Relaxed structures from a DFT study of these cases:
- the reaction Zr* + NH3(g) → Zr(NH3)* at a top Zr atom (originally bonded to 6 F) on β-ZrF4(-111)
- the reaction Zr(NH3)* + 4 F* → Zr vacancy + ZrF4(NH3)(g) at a top Zr atom (originally bonded to 6 F) on β-ZrF4(-111)
- the reaction Zr* + 4 F* → Zr vacancy + ZrF4(g) at a top Zr atom (originally bonded to 6 F) on β-ZrF4(-111)
- the reaction Zr* + 4 F* + NH3(g) → Zr vacancy + ZrF4(NH3)(g) at a top Zr atom (originally bonded to 6 F) on β-ZrF4(-111)
- the etch reaction ZrF4(s) + NH3(g) → ZrF4(NH3)(g) of bulk ZrF4 (C2/c)
- a top Zr atom (originally bonded to 6 F) carrying 1 NH3 on β-ZrF4(-111)

They can include metastable forms and reference structures, such as a clean host or a free molecule. Learned potentials proposed many of the starting structures, and made any amorphous part.

A slab (F108H3NZr27), relaxed in r2SCAN+rVV10 with the first 40 atoms held:
139
Lattice="12.5928 0 0 -5.6259 14.2797 0 0 0 30" pbc="T T F"
F 6.562 5.092 6
F 6.148 13.282 6.018
F -0.37 8.184 6.238
F 1.135 10.67 6.421
F 6.27 8.835 6.526
F -0.159 4.394 6.559
F 0.443 13.901 6.705
F 3.51 0.959 6.776
F 0.489 1.557 6.794
F 4.364 11.042 6.801
F -3.847 11.376 6.829
F 8.179 2.036 6.931
F 2.119 6.652 6.933
F -2.265 6.295 7.135
F 5.268 2.695 7.272
Zr 12.093 0.12 7.498
Zr 0.02 9.569 7.461
F -1.667 10.677 7.642
F 10.385 1.208 7.726
Zr 5.885 4.556 7.659
F 4.163 5.598 7.713
Zr 5.387 9.849 7.846
Zr 4.942 0.502 7.925
Zr -1.109 5.087 8.024
F 9.955 3.728 8.215
F 3.912 8.376 8.154
F -2.123 13.208 8.306
F -4.617 13.315 8.34
F 6.993 10.913 8.529
F 7.528 3.866 8.616
F 1.436 8.527 8.563
Zr -3.421 11.593 8.655
F 5.202 13.104 8.728
Zr 8.681 2.07 8.759
F 0.542 6.084 8.799
Zr 2.582 6.747 8.757
F -1.248 8.412 8.835
F 6.688 1.378 8.873
F 6.454 6.139 8.859
F 0.396 10.797 9.154
F 6.267 8.592 9.34
F -0.286 3.625 9.382
F -3.405 9.608 9.405
F 0.059 13.404 9.446
F 8.806 0.093 9.462
F -0.155 0.967 9.477
F 4.015 1.573 9.546
F 4.4 10.834 9.534
F 5.018 3.994 9.563
F 2.645 4.786 9.661
F -1.967 6.077 9.755
F 4.327 6.812 10.077
F 8.287 7.275 10.143
F 10.356 2.154 10.153
F -1.767 11.544 10.17
F 2.149 12.137 10.178
F 1.712 2.531 10.433
Zr -2.417 7.992 10.421
Zr 4.072 12.695 10.384
F -4.275 12.043 10.628
Zr 6.238 7.139 10.728
F 7.94 2.63 10.807
Zr 3.621 3.175 10.753
F 1.866 7.255 10.815
Zr 0.132 11.917 10.828
Zr -0.328 2.317 10.978
F -0.484 7.887 11.147
F 5.96 12.735 11.116
F 6.791 5.167 11.23
F 0.785 9.948 11.444
F 5.592 2.822 11.633
F 5.646 8.985 11.611
F -0.839 4.263 11.721
F -2.531 9.369 11.842
F -0.482 13.795 11.809
F 0.258 0.459 11.869
F 3.76 14.075 11.894
F 4.004 11.328 11.993
F 9.224 4.315 12.11
F 3.503 4.627 12.126
F -2.536 6.715 12.132
F 3.479 1.7 12.154
F 3.119 8.938 12.191
F -3.119 13.632 12.318
F 5.031 6.664 12.438
F 7.461 7.398 12.411
F 10.816 1.961 12.478
Zr 7.288 3.619 12.483
Zr 1.076 8.185 12.495
F -1.02 11.448 12.528
F 1.437 12.141 12.483
Zr 7.55 12.768 12.508
F 0.861 2.701 12.737
F -3.759 11.201 13.107
F 6.297 11.157 13.134
F -0.119 6.53 13.194
Zr -1.772 5.142 13.332
Zr 4.722 9.736 13.271
F 8.153 2.003 13.413
F 2.348 6.725 13.405
Zr 4.132 0.069 13.491
F -0.716 8.907 13.566
F 5.576 13.574 13.6
F 5.543 4.208 13.657
F 7.77 5.189 13.828
Zr 9.915 0.755 13.889
F 1.597 9.696 13.932
Zr 4.046 5.672 14.034
Zr -2.099 10.402 14.001
F 9.12 8.762 14.134
F 5.196 1.521 14.151
F 6.468 8.9 14.226
F -4.721 13.293 14.337
F 0.275 13.399 14.347
F 2.899 13.5 14.261
F 10.029 3.708 14.382
F 2.744 3.949 14.372
F -0.163 4.329 14.385
F 4.087 8.254 14.4
F 2.595 1.196 14.475
Zr 7.773 7.237 14.504
F 3.651 10.997 14.495
Zr 1.607 11.797 14.544
F -2.123 12.7 14.484
F 11.902 1.637 14.641
F 9.784 6.373 14.633
Zr 1.098 2.65 14.849
F 5.877 6.436 14.83
F -0.242 10.992 14.943
F 9.635 1.065 15.727
F 3.575 5.887 15.837
F -2.613 10.445 15.813
H 0.917 0.055 15.983
F 7.879 7.445 16.366
F 1.886 11.986 16.394
N 0.987 0.953 16.463
F 1.151 3.584 16.498
H 0.16 1.075 17.039
H 1.79 0.923 17.083

A slab (F108H3NZr27), relaxed in r2SCAN+rVV10 with the first 40 atoms held:
139
Lattice="12.5928 0 0 -5.6259 14.2797 0 0 0 30" pbc="T T F"
F 6.562 5.092 6
F 6.148 13.282 6.018
F -0.37 8.184 6.238
F 1.135 10.67 6.421
F 6.27 8.835 6.526
F -0.159 4.394 6.559
F 0.443 13.901 6.705
F 3.51 0.959 6.776
F 0.489 1.557 6.794
F 4.364 11.042 6.801
F -3.847 11.376 6.829
F 8.179 2.036 6.931
F 2.119 6.652 6.933
F -2.265 6.295 7.135
F 5.268 2.695 7.272
Zr 12.093 0.12 7.498
Zr 0.02 9.569 7.461
F -1.667 10.677 7.642
F 10.385 1.208 7.726
Zr 5.885 4.556 7.659
F 4.163 5.598 7.713
Zr 5.387 9.849 7.846
Zr 4.942 0.502 7.925
Zr -1.109 5.087 8.024
F 9.955 3.728 8.215
F 3.912 8.376 8.154
F -2.123 13.208 8.306
F -4.617 13.315 8.34
F 6.993 10.913 8.529
F 7.528 3.866 8.616
F 1.436 8.527 8.563
Zr -3.421 11.593 8.655
F 5.202 13.104 8.728
Zr 8.681 2.07 8.759
F 0.542 6.084 8.799
Zr 2.582 6.747 8.757
F -1.248 8.412 8.835
F 6.688 1.378 8.873
F 6.454 6.139 8.859
F 0.396 10.797 9.154
F 6.264 8.592 9.345
F -0.294 3.623 9.387
F -3.408 9.599 9.392
F 8.805 0.094 9.458
F -0.153 0.967 9.475
F 4.021 1.573 9.549
F 4.383 10.83 9.526
F 0.047 13.425 9.47
F 5.026 3.989 9.574
F 2.647 4.783 9.661
F -1.966 6.076 9.756
F 4.326 6.806 10.077
F 8.283 7.27 10.144
F 10.355 2.143 10.177
F -1.769 11.541 10.172
F 2.138 12.148 10.174
F 1.713 2.522 10.416
Zr -2.423 7.995 10.408
Zr 4.066 12.688 10.374
F -4.284 12.015 10.599
Zr 6.236 7.134 10.73
F 7.946 2.651 10.817
Zr 3.619 3.17 10.757
F 1.863 7.257 10.805
Zr 0.124 11.927 10.834
Zr -0.322 2.308 10.982
F -0.485 7.909 11.137
F 5.948 12.713 11.099
F 6.805 5.161 11.242
F 0.816 9.964 11.427
F 5.63 8.966 11.615
F 5.593 2.804 11.659
F -0.837 4.269 11.722
F -2.535 9.352 11.836
F 0.211 0.449 11.877
F -0.544 13.777 11.851
F 3.761 14.086 11.886
F 3.989 11.326 11.983
F 3.509 4.626 12.126
F -2.541 6.714 12.122
F 3.46 1.702 12.16
F 9.242 4.304 12.181
F 3.115 8.938 12.177
F -3.153 13.606 12.282
F 5.03 6.654 12.439
F 7.456 7.382 12.416
F 10.82 1.988 12.529
Zr 7.284 3.615 12.503
Zr 1.079 8.211 12.477
F -0.993 11.399 12.526
F 1.44 12.177 12.484
Zr 7.539 12.736 12.506
F 0.858 2.723 12.713
F 6.296 11.095 13.092
F -3.761 11.154 13.056
F -0.127 6.552 13.171
Zr -1.742 5.185 13.313
Zr 4.706 9.738 13.27
F 8.185 2.025 13.434
F 2.33 6.741 13.389
Zr 4.033 0.057 13.524
F -0.715 8.907 13.562
F 5.536 13.459 13.578
F 5.524 4.211 13.668
Zr 9.956 0.694 13.861
F 7.762 5.175 13.866
F 1.592 9.715 13.915
Zr 4.029 5.693 14.034
Zr -2.116 10.39 13.999
F 9.092 8.752 14.121
F 6.448 8.883 14.245
F 5.016 1.517 14.264
F -4.756 13.158 14.329
F 2.883 13.537 14.288
F 2.363 1.068 14.372
F 2.644 4.051 14.355
F -0.054 4.43 14.397
F 4.071 8.236 14.385
F 0.232 13.405 14.359
F 10.157 3.769 14.473
Zr 7.754 7.234 14.512
F 3.634 11.007 14.478
Zr 1.571 11.815 14.545
F -2.156 12.617 14.451
F -0.502 1.389 14.577
F 9.792 6.385 14.621
Zr 1.071 2.686 14.847
F 5.861 6.432 14.847
F -0.245 10.985 14.96
F 9.731 1.174 15.68
F 3.541 5.919 15.837
F -2.581 10.359 15.824
H 11.179 3.178 16.209
F 7.898 7.401 16.377
F 1.903 11.989 16.387
F 2.062 2.548 16.471
N -0.475 3.034 16.577
H -0.504 2.214 17.175
H -0.229 3.823 17.167

A slab (F108H3NZr27), relaxed in r2SCAN+rVV10 with the first 40 atoms held:
139
Lattice="12.5928 0 0 -5.6259 14.2797 0 0 0 30" pbc="T T F"
F 6.562 5.092 6
F 6.148 13.282 6.018
F -0.37 8.184 6.238
F 1.135 10.67 6.421
F 6.27 8.835 6.526
F -0.159 4.394 6.559
F 0.443 13.901 6.705
F 3.51 0.959 6.776
F 0.489 1.557 6.794
F 4.364 11.042 6.801
F -3.847 11.376 6.829
F 8.179 2.036 6.931
F 2.119 6.652 6.933
F -2.265 6.295 7.135
F 5.268 2.695 7.272
Zr 12.093 0.12 7.498
Zr 0.02 9.569 7.461
F -1.667 10.677 7.642
F 10.385 1.208 7.726
Zr 5.885 4.556 7.659
F 4.163 5.598 7.713
Zr 5.387 9.849 7.846
Zr 4.942 0.502 7.925
Zr -1.109 5.087 8.024
F 9.955 3.728 8.215
F 3.912 8.376 8.154
F -2.123 13.208 8.306
F -4.617 13.315 8.34
F 6.993 10.913 8.529
F 7.528 3.866 8.616
F 1.436 8.527 8.563
Zr -3.421 11.593 8.655
F 5.202 13.104 8.728
Zr 8.681 2.07 8.759
F 0.542 6.084 8.799
Zr 2.582 6.747 8.757
F -1.248 8.412 8.835
F 6.688 1.378 8.873
F 6.454 6.139 8.859
F 0.396 10.797 9.154
F 6.274 8.594 9.339
F -0.298 3.629 9.393
F -3.408 9.599 9.396
F 8.807 0.094 9.464
F -0.149 0.98 9.469
F 4.005 1.59 9.532
F 4.396 10.832 9.533
F 0.051 13.415 9.46
F 5.021 3.999 9.569
F 2.65 4.791 9.67
F -1.968 6.075 9.757
F 4.329 6.814 10.078
F 8.288 7.265 10.139
F 10.353 2.149 10.163
F -1.766 11.538 10.166
F 2.146 12.141 10.182
Zr -2.421 7.994 10.413
Zr 4.072 12.695 10.387
F 1.705 2.551 10.45
F -4.274 12.029 10.611
Zr 6.245 7.136 10.719
F 7.935 2.631 10.805
Zr 3.622 3.175 10.756
F 1.862 7.25 10.812
Zr 0.13 11.918 10.831
Zr -0.332 2.308 10.988
F 5.954 12.711 11.117
F 6.8 5.165 11.23
F -0.491 7.872 11.151
F 0.792 9.937 11.433
F 5.59 2.826 11.639
F 5.632 8.971 11.609
F -0.821 4.264 11.737
F -2.537 9.358 11.838
F -0.498 13.778 11.835
F 0.238 0.451 11.855
F 3.771 14.072 11.898
F 3.994 11.313 11.996
F 3.484 1.69 12.133
F 9.228 4.308 12.103
F -2.555 6.714 12.132
F 3.496 4.623 12.152
F 3.112 8.925 12.188
F -3.117 13.614 12.29
F 5.038 6.646 12.43
F 7.452 7.402 12.41
F 10.811 1.975 12.497
Zr 7.29 3.61 12.483
Zr 1.068 8.188 12.489
F -1.007 11.412 12.518
F 1.437 12.133 12.488
Zr 7.549 12.758 12.518
F 0.85 2.678 12.76
F 6.285 11.127 13.133
F -3.771 11.173 13.097
F -0.137 6.525 13.214
Zr -1.789 5.15 13.316
Zr 4.713 9.73 13.268
F 8.162 2.008 13.406
F 2.324 6.696 13.396
Zr 4.09 0.057 13.507
F -0.723 8.901 13.561
F 5.575 13.549 13.608
F 5.538 4.216 13.661
F 7.771 5.199 13.819
Zr 9.94 0.744 13.908
F 1.594 9.678 13.93
Zr 4.058 5.698 14.016
Zr -2.104 10.401 14.004
F 9.096 8.759 14.126
F 5.156 1.514 14.154
F 6.447 8.88 14.244
F -4.708 13.294 14.306
F 2.908 13.489 14.273
F 2.533 1.177 14.406
F 10.016 3.745 14.401
F 2.762 3.941 14.415
F -0.182 4.333 14.425
F 4.087 8.18 14.356
F 0.261 13.393 14.364
Zr 7.77 7.237 14.504
F 3.644 10.963 14.504
F -2.128 12.635 14.456
F 9.788 6.386 14.639
Zr 1.6 11.802 14.551
F 11.916 1.626 14.663
Zr 1.097 2.659 14.87
F 5.863 6.413 14.857
F -0.233 10.979 14.943
F 9.575 1.13 15.709
F 3.487 5.922 15.825
F -2.564 10.364 15.828
H 1.596 5.142 16.319
F 7.873 7.41 16.37
F 1.894 11.954 16.402
F 1.182 1.686 16.507
N 1.221 4.241 16.604
H 0.309 4.388 17.027
H 1.828 3.879 17.333

A slab (F108H3NZr27), relaxed in r2SCAN+rVV10 with the first 40 atoms held:
139
Lattice="12.5928 0 0 -5.6259 14.2797 0 0 0 30" pbc="T T F"
F 6.562 5.092 6
F 6.148 13.282 6.018
F -0.37 8.184 6.238
F 1.135 10.67 6.421
F 6.27 8.835 6.526
F -0.159 4.394 6.559
F 0.443 13.901 6.705
F 3.51 0.959 6.776
F 0.489 1.557 6.794
F 4.364 11.042 6.801
F -3.847 11.376 6.829
F 8.179 2.036 6.931
F 2.119 6.652 6.933
F -2.265 6.295 7.135
F 5.268 2.695 7.272
Zr 12.093 0.12 7.498
Zr 0.02 9.569 7.461
F -1.667 10.677 7.642
F 10.385 1.208 7.726
Zr 5.885 4.556 7.659
F 4.163 5.598 7.713
Zr 5.387 9.849 7.846
Zr 4.942 0.502 7.925
Zr -1.109 5.087 8.024
F 9.955 3.728 8.215
F 3.912 8.376 8.154
F -2.123 13.208 8.306
F -4.617 13.315 8.34
F 6.993 10.913 8.529
F 7.528 3.866 8.616
F 1.436 8.527 8.563
Zr -3.421 11.593 8.655
F 5.202 13.104 8.728
Zr 8.681 2.07 8.759
F 0.542 6.084 8.799
Zr 2.582 6.747 8.757
F -1.248 8.412 8.835
F 6.688 1.378 8.873
F 6.454 6.139 8.859
F 0.396 10.797 9.154
F -0.257 3.612 9.345
F 6.246 8.56 9.338
F -0.172 0.991 9.432
F -3.417 9.622 9.405
F 8.831 0.114 9.548
F 4.906 4.038 9.462
F 4.378 10.821 9.527
F 0.037 13.439 9.497
F 4.029 1.577 9.585
F 2.573 4.782 9.653
F -1.951 6.105 9.748
F 4.328 6.783 10.085
F 8.289 7.273 10.127
F -1.774 11.542 10.147
F 10.344 2.185 10.184
F 2.151 12.167 10.181
F 1.731 2.449 10.436
Zr -2.429 8.011 10.43
Zr 4.082 12.667 10.386
Zr 3.591 3.229 10.745
Zr 6.266 7.068 10.735
F -4.203 12.014 10.665
F 1.839 7.267 10.816
Zr 0.119 11.933 10.85
F 7.904 2.547 10.883
Zr -0.318 2.33 10.959
F 6.043 12.528 10.995
F -0.512 8.032 11.149
F 6.831 5.13 11.337
F 5.518 3.037 11.446
F 0.87 9.989 11.441
F 5.69 8.949 11.6
F 0.146 0.388 11.748
F -0.814 4.283 11.655
F -2.66 9.377 11.885
F -0.58 13.722 11.924
F 4.115 14.021 11.939
F 4.02 11.31 12.004
F 3.459 4.723 12.077
F -2.548 6.711 12.091
F 9.231 4.238 12.233
F 3.16 8.904 12.191
F 3.571 1.827 12.339
F 5.058 6.684 12.438
F 7.5 7.378 12.428
Zr 7.545 12.732 12.378
F 10.942 2.014 12.543
Zr 1.072 8.214 12.489
F -1.048 11.335 12.476
F 1.441 12.181 12.481
F -3.327 13.731 12.532
Zr 7.202 3.386 12.602
F 0.864 2.665 12.705
F -0.156 6.58 13.096
F 6.346 11.081 13.061
F 6.135 1.716 13.308
Zr -1.768 5.114 13.28
Zr 4.759 9.669 13.26
F 2.282 6.759 13.433
F -3.809 11.368 13.357
F 8.567 1.972 13.472
F -0.716 8.916 13.606
Zr 4.305 0.324 13.684
F 5.371 4.206 13.695
F 6.046 13.467 13.7
Zr 10.175 0.704 13.95
F 7.696 5.036 13.914
F 1.625 9.715 13.918
Zr 4.036 5.762 14.022
Zr -2.079 10.402 14.018
F 9.118 8.793 14.225
F 6.46 8.86 14.235
F 3.179 13.404 14.232
F 2.629 4.122 14.28
F -0.021 4.445 14.257
F 4.098 8.123 14.374
F -1.964 12.86 14.399
F 0.502 13.521 14.388
F 2.315 1.124 14.469
F 10.226 3.77 14.52
Zr 7.787 7.16 14.499
F 3.725 10.905 14.512
Zr 1.694 11.837 14.536
F -0.483 1.432 14.635
F 9.756 6.361 14.566
Zr 1.12 2.782 14.849
F 5.891 6.421 14.849
F -0.19 11.078 14.866
F 4.682 1.176 15.358
F 9.803 0.991 15.76
F -2.514 10.561 15.839
F 3.631 5.772 15.885
H 3.603 2.366 16.292
F 7.894 7.401 16.357
F 1.968 11.952 16.39
N 2.733 2.831 16.549
F 0.186 3.107 16.478
H 2.944 3.802 16.771
H 2.378 2.4 17.396
